Relaxed structures from a DFT study of N on Si's site at the double Shockley stacking fault (6,2) on (0001) in SiC (P63mc); 4H polytype

They can include metastable forms, forms that only their symmetry keeps from distorting, and reference structures, such as a clean host or a free molecule. Many lattices were held, and may come from another functional. Learned potentials proposed many of the starting structures, and made any amorphous part.

A periodic cell with the fault and a point defect at one site (144 C, 1 N and 143 Si atoms, charge +1), relaxed in r2SCAN:
288
Lattice="9.2277 -5.3276 0 0 10.6552 0 -1.538 0.8879 30.1994" pbc="T T T"
Si 4.614 -2.665 0.005
Si 7.69 -2.665 0.004
Si 0.002 -0.001 0.005
Si 3.077 -0.001 0.004
Si 6.152 -0.001 0.005
Si 1.539 2.662 0.005
Si 4.615 2.662 0.005
Si 7.692 2.663 0.004
Si 0.001 5.326 0.003
Si 3.077 5.325 0.003
Si 6.153 5.326 0.003
Si 1.54 7.99 0.005
C 4.615 -2.665 1.889
C 7.691 -2.666 1.889
C 0.002 -0.002 1.889
C 3.077 -0.002 1.889
C 6.153 -0.002 1.889
C 1.54 2.662 1.889
C 4.615 2.662 1.889
C 7.692 2.662 1.888
C 0.002 5.326 1.888
C 3.078 5.326 1.888
C 6.153 5.326 1.888
C 1.54 7.99 1.889
Si 7.691 -4.441 2.523
Si 3.077 -1.777 2.524
Si 6.153 -1.778 2.524
Si 1.54 0.886 2.524
Si 4.615 0.886 2.524
Si 7.691 0.886 2.523
Si 0.002 3.55 2.523
Si 3.077 3.55 2.524
Si 6.153 3.55 2.523
Si 1.54 6.214 2.523
Si 4.615 6.214 2.523
Si 0.002 8.878 2.524
C 7.691 -4.441 4.416
C 3.077 -1.777 4.417
C 6.153 -1.777 4.416
C 1.539 0.886 4.417
C 4.615 0.886 4.417
C 7.691 0.886 4.416
C 0.001 3.55 4.416
C 3.077 3.55 4.416
C 6.153 3.55 4.416
C 1.539 6.214 4.416
C 4.615 6.214 4.416
C 0.001 8.878 4.416
Si 4.615 -2.665 5.042
Si 7.691 -2.665 5.042
Si 0.001 -0.001 5.042
Si 3.077 -0.001 5.042
Si 6.153 -0.001 5.042
Si 1.539 2.662 5.042
Si 4.615 2.662 5.042
Si 7.691 2.662 5.042
Si 0.001 5.326 5.042
Si 3.077 5.326 5.042
Si 6.153 5.326 5.042
Si 1.539 7.99 5.042
C 4.614 -2.665 6.93
C 7.69 -2.664 6.93
C 0 0 6.931
C 3.076 -0.001 6.931
C 6.152 -0.001 6.93
C 1.538 2.663 6.931
C 4.614 2.663 6.93
C 7.69 2.663 6.93
C 0 5.327 6.93
C 3.076 5.327 6.93
C 6.152 5.327 6.93
C 1.538 7.991 6.93
Si 6.152 -3.552 7.561
Si 1.538 -0.889 7.561
Si 4.614 -0.889 7.561
Si 7.69 -0.889 7.561
Si 0 1.775 7.561
Si 3.076 1.776 7.561
Si 6.152 1.775 7.561
Si 1.538 4.439 7.561
Si 4.614 4.439 7.561
Si 7.69 4.439 7.561
Si 0 7.103 7.561
Si 3.076 7.103 7.561
C 6.151 -3.552 9.458
C 1.538 -0.888 9.458
C 4.614 -0.888 9.457
C 7.689 -0.888 9.458
C -0.001 1.776 9.459
C 3.076 1.776 9.458
C 6.151 1.776 9.458
C 1.538 4.44 9.457
C 4.614 4.44 9.458
C 7.689 4.44 9.457
C 0 7.103 9.458
C 3.075 7.103 9.458
Si 4.614 -2.664 10.079
Si 7.689 -2.663 10.08
Si -0.001 0 10.079
Si 3.076 0 10.079
Si 6.151 0 10.079
Si 1.538 2.664 10.079
Si 4.615 2.664 10.08
Si 7.69 2.664 10.079
Si 0 5.327 10.079
Si 3.076 5.327 10.079
Si 6.152 5.327 10.079
Si 1.538 7.99 10.08
C 4.614 -2.664 11.972
C 7.688 -2.662 11.976
C -0.001 0 11.972
C 3.077 0 11.972
C 6.152 0 11.972
C 1.538 2.665 11.972
C 4.616 2.665 11.976
C 7.69 2.664 11.972
C 0 5.327 11.972
C 3.076 5.328 11.972
C 6.152 5.328 11.972
C 1.538 7.989 11.976
Si 7.689 -4.44 12.594
Si 3.076 -1.776 12.594
Si 6.148 -1.774 12.597
Si 1.538 0.888 12.591
Si 4.615 0.888 12.594
Si 7.69 0.888 12.593
Si 0 3.553 12.594
Si 3.076 3.553 12.594
Si 6.156 3.554 12.597
Si 1.538 6.212 12.597
Si 4.614 6.216 12.593
Si -0.001 8.879 12.594
C 7.689 -4.437 14.49
C 6.144 -1.771 14.498
C 1.538 0.888 14.486
C 4.615 0.89 14.49
C 7.69 0.888 14.487
C -0.002 3.552 14.49
C 3.078 3.552 14.49
C 6.16 3.557 14.497
C 1.538 6.207 14.497
C 4.614 6.216 14.487
C 0.001 8.878 14.49
C 3.075 8.878 14.49
Si 6.148 -3.549 15.11
Si 1.538 -0.889 15.102
Si 4.603 -0.881 15.119
Si 7.686 -0.885 15.11
Si -0.001 1.777 15.102
Si 3.077 1.777 15.102
Si 6.156 1.779 15.109
Si 1.538 4.427 15.119
Si 4.618 4.442 15.11
Si 7.701 4.447 15.119
Si 0 7.1 15.11
Si 3.076 7.1 15.11
C 6.146 -3.545 17.003
C 4.59 -0.873 17.034
C 7.682 -0.885 17.004
C -0.003 1.779 16.996
C 3.08 1.779 16.996
C 6.158 1.782 17.003
C 1.539 4.412 17.034
C 4.623 4.442 17.003
C 7.714 4.454 17.034
C 0.003 7.096 17.004
C 3.074 7.096 17.003
C 1.538 9.764 16.996
Si 7.683 -2.659 17.62
Si 0.041 0.024 17.632
Si 3.035 0.024 17.632
Si 6.143 0.009 17.626
Si 1.538 2.617 17.633
Si 4.621 2.668 17.619
Si 7.701 2.668 17.626
Si -0.002 5.317 17.626
Si 3.079 5.317 17.626
Si 6.161 5.336 17.626
Si 1.538 7.984 17.62
Si 4.603 7.996 17.626
C 7.677 -2.656 19.51
C 4.587 -2.638 19.512
C 6.117 0.011 19.513
C 4.627 2.672 19.51
C 7.716 2.689 19.513
C 0.009 5.293 19.513
C 3.068 5.293 19.513
C 6.187 5.339 19.513
C 1.538 7.977 19.51
C 0.16 0.094 19.576
C 2.915 0.093 19.575
C 1.538 2.48 19.576
Si 6.136 -1.766 20.14
N 1.538 0.889 20.14
Si 7.69 0.889 20.143
Si 6.167 3.561 20.14
Si 1.538 6.199 20.14
Si 4.614 6.216 20.143
Si 7.722 -4.408 20.155
Si 4.581 0.919 20.155
Si -0.01 3.509 20.155
Si 3.086 3.509 20.155
Si 0.043 8.893 20.155
Si 3.033 8.893 20.155
C 1.538 0.889 21.821
C 7.685 -4.437 22.021
C 6.148 -1.773 22.019
C 4.618 0.891 22.021
C 7.689 0.889 22.02
C -0.005 3.556 22.021
C 3.079 3.556 22.021
C 6.154 3.554 22.019
C 1.538 6.213 22.019
C 4.613 6.216 22.021
C -0.001 8.875 22.021
C 3.076 8.875 22.02
Si -0.005 1.779 22.606
Si 3.08 1.779 22.607
Si 1.538 9.763 22.606
Si 6.147 -3.547 22.657
Si 4.614 -0.887 22.655
Si 7.683 -0.885 22.657
Si 6.156 1.781 22.657
Si 1.538 4.441 22.655
Si 4.619 4.442 22.657
Si 7.689 4.44 22.655
Si 0.001 7.098 22.657
Si 3.074 7.098 22.657
C 6.153 -3.552 24.54
C 1.538 -0.869 24.504
C 4.616 -0.889 24.536
C 7.691 -0.889 24.54
C 0.017 1.767 24.503
C 3.06 1.767 24.504
C 6.151 1.776 24.54
C 1.538 4.442 24.536
C 4.613 4.439 24.54
C 7.688 4.439 24.536
C 0.001 7.105 24.54
C 3.075 7.105 24.54
Si 7.695 -4.441 25.158
Si 3.076 -1.771 25.158
Si 6.153 -1.776 25.172
Si 1.539 0.888 25.161
Si 4.61 0.886 25.158
Si 7.69 0.888 25.172
Si 0.004 3.549 25.158
Si 3.073 3.549 25.158
Si 6.151 3.551 25.171
Si 1.538 6.217 25.171
Si 4.614 6.216 25.172
Si 0.001 8.884 25.158
C 7.695 -4.438 27.041
C 3.073 -1.774 27.041
C 6.151 -1.776 27.05
C 1.539 0.887 27.041
C 4.611 0.889 27.041
C 7.691 0.887 27.05
C 0.001 3.546 27.041
C 3.077 3.546 27.041
C 6.154 3.552 27.05
C 1.539 6.213 27.05
C 0.005 8.881 27.041
C 4.615 6.215 27.05
Si 4.612 -2.664 27.684
Si 7.691 -2.665 27.685
Si 0.002 0 27.683
Si 3.076 0 27.683
Si 6.151 0.001 27.684
Si 1.539 2.661 27.683
Si 4.615 2.663 27.685
Si 7.693 2.664 27.684
Si 0.001 5.324 27.684
Si 3.077 5.324 27.684
Si 6.155 5.328 27.684
Si 1.539 7.991 27.685
C 4.613 -2.664 29.573
C 7.691 -2.665 29.574
C 0.002 -0.001 29.573
C 3.077 -0.001 29.573
C 6.152 0 29.573
C 1.539 2.662 29.573
C 4.615 2.663 29.574
C 7.693 2.663 29.573
C 0.001 5.324 29.573
C 3.077 5.324 29.573
C 6.155 5.327 29.573
C 1.539 7.99 29.574

A periodic cell with the fault and a point defect at one site (144 C, 1 N and 143 Si atoms, charge +1), relaxed in r2SCAN:
288
Lattice="9.2277 -5.3276 0 0 10.6552 0 -1.538 0.8879 30.1994" pbc="T T T"
Si 7.683 -2.66 0.004
Si 0.04 0.023 0.014
Si 3.036 0.023 0.014
Si 6.143 0.008 0.011
Si 9.226 -0.012 0.011
Si 1.538 2.618 0.014
Si 4.622 2.668 0.004
Si 7.702 2.667 0.011
Si 3.079 5.315 0.011
Si 6.161 5.336 0.011
Si 1.538 7.983 0.004
Si 4.602 7.995 0.011
C 7.675 -2.655 1.892
C 4.586 -2.638 1.898
C 6.115 0.011 1.897
C 4.63 2.672 1.892
C 7.719 2.689 1.897
C 0.009 5.289 1.898
C 3.068 5.29 1.897
C 6.189 5.338 1.898
C 1.539 7.973 1.892
C 0.164 0.093 1.954
C 2.913 0.094 1.954
C 1.539 2.476 1.954
Si 7.724 -4.404 2.545
Si 6.135 -1.767 2.532
N 1.538 0.887 2.51
Si 4.581 0.923 2.545
Si 7.69 0.887 2.533
Si -0.013 3.504 2.545
Si 3.091 3.505 2.545
Si 6.169 3.561 2.532
Si 1.539 6.196 2.532
Si 4.615 6.215 2.533
Si 0.048 8.89 2.545
Si 3.029 8.891 2.545
C 1.538 0.888 4.226
C 7.685 -4.432 4.418
C 6.149 -1.774 4.417
C 4.619 0.896 4.417
C 7.69 0.888 4.416
C -0.009 3.552 4.418
C 3.086 3.552 4.418
C 6.156 3.553 4.418
C 1.538 6.212 4.418
C 4.614 6.215 4.416
C 0.005 8.871 4.418
C 3.072 8.871 4.418
Si 3.083 -0.004 4.991
Si 6.155 0.001 5.045
Si 1.538 2.672 4.991
Si 7.69 2.661 5.046
Si -0.002 5.33 5.046
Si 3.078 5.33 5.046
Si 6.149 5.329 5.045
Si 4.614 7.989 5.046
Si -0.006 10.652 4.991
Si 7.683 -2.66 5.054
Si 4.621 2.667 5.054
Si 1.538 7.984 5.054
C 7.687 -2.662 6.926
C 0.017 0.011 6.884
C 3.059 0.011 6.884
C 6.15 0.003 6.922
C 1.538 2.645 6.884
C 4.616 2.666 6.926
C 7.693 2.664 6.922
C -0.002 5.326 6.922
C 3.077 5.326 6.922
C 6.153 5.331 6.922
C 1.538 7.989 6.926
C 4.611 7.992 6.922
Si 1.538 -0.886 7.547
Si 4.607 -0.884 7.545
Si 0.001 1.776 7.547
Si 3.075 1.776 7.547
Si 1.538 4.433 7.545
Si 7.696 4.444 7.545
Si 6.15 -3.549 7.563
Si 7.687 -0.887 7.563
Si 6.153 1.778 7.563
Si 4.616 4.441 7.563
Si 0 7.102 7.563
Si 3.075 7.102 7.563
C 6.151 -3.549 9.447
C 1.538 -0.885 9.436
C 4.608 -0.884 9.436
C 7.688 -0.887 9.447
C 0.001 1.776 9.436
C 3.075 1.776 9.436
C 6.153 1.778 9.447
C 1.538 4.434 9.435
C 4.616 4.441 9.447
C 7.696 4.444 9.435
C 0.001 7.103 9.447
C 3.075 7.103 9.447
Si 4.612 -2.661 10.075
Si 7.69 -2.663 10.075
Si 0.002 0.002 10.073
Si 3.074 0.002 10.073
Si 6.149 0.002 10.074
Si 1.538 2.662 10.073
Si 4.613 2.665 10.075
Si 7.692 2.666 10.075
Si 0.001 5.326 10.075
Si 3.075 5.326 10.075
Si 6.154 5.329 10.075
Si 1.538 7.993 10.075
C 4.613 -2.661 11.958
C 7.691 -2.663 11.958
C 0.001 0.002 11.957
C 3.075 0.002 11.957
C 6.15 0.001 11.958
C 1.538 2.664 11.957
C 4.613 2.664 11.958
C 7.69 2.666 11.958
C 0.001 5.328 11.958
C 3.075 5.328 11.958
C 6.153 5.328 11.958
C 1.538 7.994 11.958
Si 7.69 -4.439 12.59
Si 3.076 -1.774 12.59
Si 6.152 -1.775 12.59
Si 1.538 0.889 12.59
Si 4.613 0.889 12.59
Si 7.69 0.889 12.588
Si 0 3.552 12.59
Si 3.075 3.552 12.59
Si 6.151 3.553 12.59
Si 1.538 6.217 12.59
Si 4.614 6.217 12.588
Si 0 8.881 12.59
C 7.69 -4.439 14.476
C 3.076 -1.775 14.476
C 6.152 -1.775 14.476
C 1.538 0.889 14.476
C 4.614 0.889 14.476
C 7.69 0.889 14.475
C 0.001 3.553 14.476
C 3.076 3.553 14.476
C 6.152 3.553 14.476
C 1.538 6.217 14.475
C 4.614 6.217 14.475
C 0 8.881 14.476
Si 6.152 -3.551 15.105
Si 1.538 -0.887 15.105
Si 4.614 -0.887 15.105
Si 7.69 -0.887 15.105
Si 0 1.777 15.105
Si 3.076 1.777 15.105
Si 6.152 1.777 15.105
Si 1.538 4.441 15.105
Si 4.614 4.441 15.105
Si 7.69 4.441 15.105
Si 0 7.105 15.105
Si 3.076 7.105 15.105
C 6.152 -3.551 16.993
C 1.539 -0.887 16.993
C 4.615 -0.887 16.993
C 7.691 -0.887 16.993
C 0.001 1.777 16.993
C 3.077 1.776 16.993
C 6.153 1.776 16.993
C 1.539 4.44 16.993
C 4.614 4.44 16.993
C 7.69 4.44 16.993
C 0.001 7.104 16.993
C 3.077 7.104 16.993
Si 4.614 -2.663 17.62
Si 7.69 -2.663 17.62
Si 0 0.001 17.62
Si 3.077 0 17.62
Si 6.153 0.001 17.62
Si 1.539 2.664 17.62
Si 4.614 2.664 17.62
Si 7.69 2.664 17.62
Si 0.001 5.329 17.62
Si 3.076 5.328 17.62
Si 6.152 5.328 17.62
Si 1.539 7.992 17.62
C 4.614 -2.663 19.51
C 7.69 -2.663 19.51
C 0 0.001 19.51
C 3.077 0 19.51
C 6.152 0.001 19.51
C 1.538 2.664 19.51
C 4.614 2.664 19.51
C 7.69 2.664 19.51
C 0 5.329 19.51
C 3.076 5.328 19.51
C 6.152 5.328 19.51
C 1.539 7.992 19.51
Si 7.69 -4.439 20.135
Si 3.076 -1.776 20.135
Si 6.152 -1.775 20.135
Si 1.538 0.888 20.135
Si 4.614 0.889 20.135
Si 7.69 0.889 20.135
Si 0 3.553 20.134
Si 3.076 3.552 20.135
Si 6.152 3.552 20.135
Si 1.538 6.216 20.135
Si 4.614 6.216 20.135
Si 0 8.88 20.135
C 7.689 -4.439 22.026
C 3.076 -1.776 22.027
C 6.151 -1.775 22.026
C 1.538 0.888 22.025
C 4.614 0.889 22.027
C 7.689 0.889 22.027
C 0 3.553 22.025
C 3.076 3.553 22.026
C 6.151 3.552 22.027
C 1.538 6.216 22.027
C 4.613 6.216 22.027
C 0 8.879 22.026
Si 6.151 -3.551 22.653
Si 1.538 -0.888 22.653
Si 4.613 -0.887 22.655
Si 7.689 -0.887 22.653
Si 0 1.776 22.652
Si 3.076 1.777 22.653
Si 6.152 1.776 22.657
Si 1.538 4.44 22.653
Si 4.614 4.441 22.655
Si 7.69 4.44 22.653
Si 0 7.104 22.655
Si 3.076 7.104 22.657
C 0 1.776 24.55
C 6.151 -3.551 24.552
C 1.537 -0.888 24.552
C 4.612 -0.887 24.554
C 7.689 -0.888 24.552
C 3.075 1.777 24.552
C 6.151 1.776 24.558
C 1.538 4.44 24.552
C 4.615 4.441 24.554
C 7.69 4.44 24.552
C -0.001 7.102 24.554
C 3.075 7.104 24.559
Si 7.689 -4.439 25.167
Si 3.075 -1.773 25.175
Si 6.15 -1.775 25.17
Si 1.538 0.888 25.167
Si 4.611 0.888 25.175
Si 7.691 0.886 25.175
Si 0 3.552 25.167
Si 3.077 3.553 25.17
Si 6.153 3.554 25.175
Si 1.536 6.214 25.175
Si 4.616 6.216 25.175
Si 0 8.878 25.17
C 7.692 -4.438 27.061
C 3.073 -1.772 27.072
C 6.15 -1.775 27.064
C 1.535 0.889 27.061
C 4.608 0.889 27.072
C 7.691 0.883 27.072
C 0 3.549 27.061
C 3.077 3.553 27.065
C 6.155 3.556 27.072
C 1.536 6.211 27.072
C 4.619 6.216 27.072
C 0 8.877 27.065
Si 4.612 -2.661 27.692
Si 7.689 -2.663 27.681
Si 3.065 0.006 27.7
Si 6.148 0.001 27.692
Si 1.539 2.664 27.681
Si 4.616 2.667 27.692
Si 7.691 2.66 27.692
Si 0 5.315 27.7
Si 3.08 5.328 27.692
Si 6.162 5.334 27.7
Si 1.537 7.988 27.692
Si 0 10.654 27.681
C 4.608 -2.657 29.591
C 7.686 -2.662 29.58
C 3.052 0.014 29.619
C 6.143 0.001 29.591
C 1.542 2.666 29.58
C 4.62 2.671 29.591
C 7.693 2.655 29.591
C 0 5.3 29.618
C 3.085 5.329 29.591
C 6.176 5.341 29.618
C 1.535 7.982 29.591
C 0 10.65 29.58

A periodic cell with the fault and a point defect at one site (144 C, 1 N and 143 Si atoms, charge +1), relaxed in r2SCAN:
288
Lattice="9.2277 -5.3276 0 0 10.6552 0 -1.538 0.8879 30.1994" pbc="T T T"
Si 4.599 -2.654 0.015
Si 7.68 -2.708 0.027
N 0.001 0 0.01
Si 3.043 0.032 0.027
Si 6.153 0 0.011
Si 1.549 2.62 0.027
Si 4.63 2.673 0.015
Si 7.735 2.677 0.027
Si 0.001 5.31 0.015
Si 3.077 5.328 0.011
Si 6.186 5.36 0.027
Si 1.495 8.005 0.027
C 0 0 1.692
C 4.611 -2.661 1.892
C 7.687 -2.661 1.892
C 3.081 0.002 1.892
C 6.153 0 1.89
C 1.542 2.667 1.892
C 4.618 2.666 1.892
C 7.69 2.66 1.892
C 0.001 5.324 1.892
C 3.077 5.328 1.89
C 6.149 5.329 1.892
C 1.54 7.988 1.892
Si 7.686 -4.436 2.479
Si 3.077 -1.776 2.528
Si 6.147 -1.773 2.529
Si 1.543 0.891 2.478
Si 4.619 0.892 2.529
Si 7.692 0.882 2.529
Si 0.001 3.553 2.528
Si 3.082 3.554 2.529
Si 6.152 3.552 2.528
Si 1.538 6.21 2.528
Si 4.61 6.22 2.529
Si 0.001 8.874 2.479
C 7.706 -4.448 4.376
C 3.078 -1.776 4.408
C 6.153 -1.776 4.411
C 1.522 0.879 4.376
C 4.613 0.888 4.411
C 7.691 0.89 4.411
C 0 3.554 4.408
C 3.075 3.551 4.411
C 6.15 3.551 4.408
C 1.538 6.217 4.411
C 4.616 6.216 4.411
C 0 8.899 4.376
Si 4.615 -2.664 5.043
Si 7.694 -2.666 5.03
Si 0 0.001 5.033
Si 3.072 -0.001 5.03
Si 6.152 0.001 5.043
Si 1.534 2.662 5.03
Si 4.613 2.664 5.043
Si 7.691 2.669 5.03
Si 0 5.33 5.043
Si 3.076 5.328 5.043
Si 6.156 5.326 5.03
Si 1.537 7.997 5.03
C 4.612 -2.662 6.921
C 7.69 -2.668 6.913
C 0 0.001 6.913
C 3.071 0.003 6.912
C 6.152 0.001 6.921
C 1.538 2.66 6.912
C 4.615 2.665 6.921
C 7.693 2.667 6.913
C 0 5.327 6.921
C 3.076 5.328 6.921
C 6.156 5.331 6.913
C 1.533 7.995 6.912
Si 6.152 -3.551 7.555
Si 1.536 -0.886 7.554
Si 4.612 -0.886 7.555
Si 7.689 -0.89 7.555
Si 0 1.775 7.554
Si 3.076 1.777 7.555
Si 6.154 1.778 7.555
Si 1.538 4.438 7.555
Si 4.616 4.442 7.555
Si 7.691 4.441 7.554
Si 0 7.104 7.555
Si 3.073 7.105 7.555
C 6.151 -3.551 9.444
C 1.537 -0.887 9.443
C 4.612 -0.886 9.444
C 7.689 -0.889 9.444
C 0 1.776 9.443
C 3.076 1.777 9.444
C 6.153 1.777 9.444
C 1.538 4.439 9.444
C 4.615 4.441 9.444
C 7.69 4.441 9.443
C 0 7.104 9.444
C 3.074 7.105 9.444
Si 4.613 -2.663 10.074
Si 7.69 -2.664 10.075
Si 0 0.001 10.075
Si 3.075 0.001 10.075
Si 6.152 0.001 10.074
Si 1.538 2.664 10.075
Si 4.615 2.665 10.074
Si 7.69 2.665 10.075
Si 0 5.327 10.074
Si 3.076 5.328 10.074
Si 6.152 5.329 10.075
Si 1.537 7.992 10.075
C 4.614 -2.663 11.959
C 7.69 -2.663 11.96
C 0 0.001 11.96
C 3.075 0.001 11.96
C 6.152 0.001 11.959
C 1.538 2.664 11.96
C 4.614 2.664 11.96
C 7.69 2.665 11.96
C 0 5.328 11.959
C 3.076 5.328 11.959
C 6.152 5.328 11.96
C 1.538 7.992 11.96
Si 7.69 -4.439 12.59
Si 3.076 -1.775 12.59
Si 6.152 -1.775 12.59
Si 1.538 0.888 12.59
Si 4.614 0.888 12.59
Si 7.69 0.889 12.59
Si 0 3.552 12.59
Si 3.076 3.552 12.59
Si 6.152 3.552 12.59
Si 1.538 6.216 12.59
Si 4.614 6.216 12.59
Si 0 8.88 12.59
C 7.69 -4.439 14.478
C 3.076 -1.776 14.478
C 6.152 -1.775 14.478
C 1.538 0.888 14.478
C 4.614 0.888 14.478
C 7.69 0.888 14.478
C 0 3.552 14.478
C 3.076 3.552 14.478
C 6.152 3.552 14.478
C 1.538 6.216 14.478
C 4.614 6.216 14.478
C 0.001 8.88 14.478
Si 6.152 -3.551 15.105
Si 1.538 -0.888 15.106
Si 4.614 -0.888 15.106
Si 7.69 -0.887 15.106
Si 0 1.776 15.106
Si 3.076 1.776 15.106
Si 6.152 1.776 15.106
Si 1.538 4.44 15.106
Si 4.614 4.44 15.105
Si 7.69 4.44 15.105
Si 0 7.104 15.106
Si 3.076 7.104 15.106
C 6.153 -3.552 16.995
C 1.539 -0.888 16.996
C 4.615 -0.888 16.996
C 7.691 -0.888 16.996
C 0.001 1.776 16.995
C 3.077 1.776 16.996
C 6.153 1.776 16.996
C 1.539 4.44 16.996
C 4.615 4.44 16.996
C 7.691 4.44 16.995
C 0.001 7.104 16.996
C 3.077 7.103 16.996
Si 4.615 -2.664 17.621
Si 7.691 -2.664 17.621
Si 0.001 0 17.621
Si 3.077 0 17.621
Si 6.153 0 17.621
Si 1.539 2.664 17.621
Si 4.614 2.664 17.621
Si 7.691 2.664 17.621
Si 0.001 5.328 17.621
Si 3.077 5.327 17.621
Si 6.153 5.328 17.62
Si 1.539 7.991 17.621
C 4.615 -2.664 19.513
C 7.691 -2.663 19.512
C 0.001 0 19.512
C 3.077 0 19.514
C 6.153 0.001 19.514
C 1.539 2.664 19.513
C 4.614 2.664 19.514
C 7.691 2.664 19.513
C 0.001 5.328 19.514
C 3.076 5.327 19.514
C 6.152 5.328 19.512
C 1.54 7.991 19.514
Si 7.691 -4.439 20.134
Si 3.077 -1.776 20.137
Si 6.153 -1.775 20.135
Si 1.539 0.888 20.135
Si 4.615 0.888 20.138
Si 7.69 0.889 20.137
Si 0.001 3.553 20.135
Si 3.076 3.552 20.137
Si 6.152 3.552 20.135
Si 1.539 6.216 20.138
Si 4.614 6.215 20.135
Si 0.001 8.879 20.135
C 7.69 -4.439 22.027
C 3.077 -1.776 22.032
C 6.152 -1.774 22.028
C 1.539 0.888 22.028
C 4.614 0.889 22.032
C 7.69 0.89 22.032
C 0 3.553 22.028
C 3.075 3.552 22.032
C 6.151 3.552 22.028
C 1.538 6.216 22.032
C 4.614 6.216 22.028
C 0.001 8.88 22.028
Si 6.151 -3.55 22.651
Si 1.538 -0.887 22.656
Si 4.616 -0.888 22.658
Si 7.69 -0.887 22.656
Si 0.001 1.777 22.651
Si 3.075 1.775 22.658
Si 6.151 1.778 22.658
Si 1.536 4.44 22.658
Si 4.614 4.44 22.656
Si 7.69 4.439 22.651
Si 0.001 7.106 22.658
Si 3.077 7.103 22.658
C 6.151 -3.551 24.55
C 0 1.777 24.55
C 7.69 4.44 24.55
C 1.538 -0.887 24.557
C 4.617 -0.889 24.561
C 7.69 -0.887 24.557
C 3.073 1.774 24.56
C 6.151 1.78 24.561
C 1.534 4.439 24.561
C 4.614 4.44 24.557
C 0.001 7.108 24.561
C 3.079 7.102 24.561
Si 7.69 -4.439 25.148
Si 3.077 -1.776 25.173
Si 6.157 -1.779 25.177
Si 1.533 0.886 25.177
Si 4.614 0.888 25.177
Si 7.69 0.89 25.173
Si -0.004 3.549 25.177
Si 3.075 3.552 25.173
Si 6.153 3.558 25.177
Si 1.538 6.216 25.177
Si 4.62 6.214 25.177
Si -0.001 8.886 25.177
C 7.69 -4.439 27.035
C 3.075 -1.775 27.065
C 6.161 -1.787 27.081
C 1.524 0.887 27.081
C 4.614 0.888 27.073
C 7.69 0.887 27.065
C -0.008 3.541 27.081
C 3.078 3.553 27.065
C 6.158 3.566 27.081
C 1.538 6.216 27.073
C 4.628 6.214 27.081
C -0.005 8.893 27.081
Si 4.61 -2.661 27.694
Si 7.69 -2.705 27.698
Si -0.036 0.021 27.698
Si 3.068 0.002 27.691
Si 6.156 -0.007 27.691
Si 1.542 2.667 27.694
Si 4.619 2.671 27.691
Si 7.69 2.66 27.694
Si -0.003 5.32 27.691
Si 3.085 5.329 27.691
Si 6.188 5.349 27.698
Si 1.533 7.999 27.691
C 7.69 -2.857 29.647
C 4.599 -2.654 29.587
C 3.038 0.01 29.584
C 6.164 -0.038 29.584
C -0.167 0.097 29.647
C 7.69 2.646 29.588
C 1.554 2.673 29.588
C 4.642 2.693 29.584
C -0.01 5.29 29.584
C 3.115 5.337 29.584
C 6.321 5.425 29.647
C 1.511 8.02 29.584
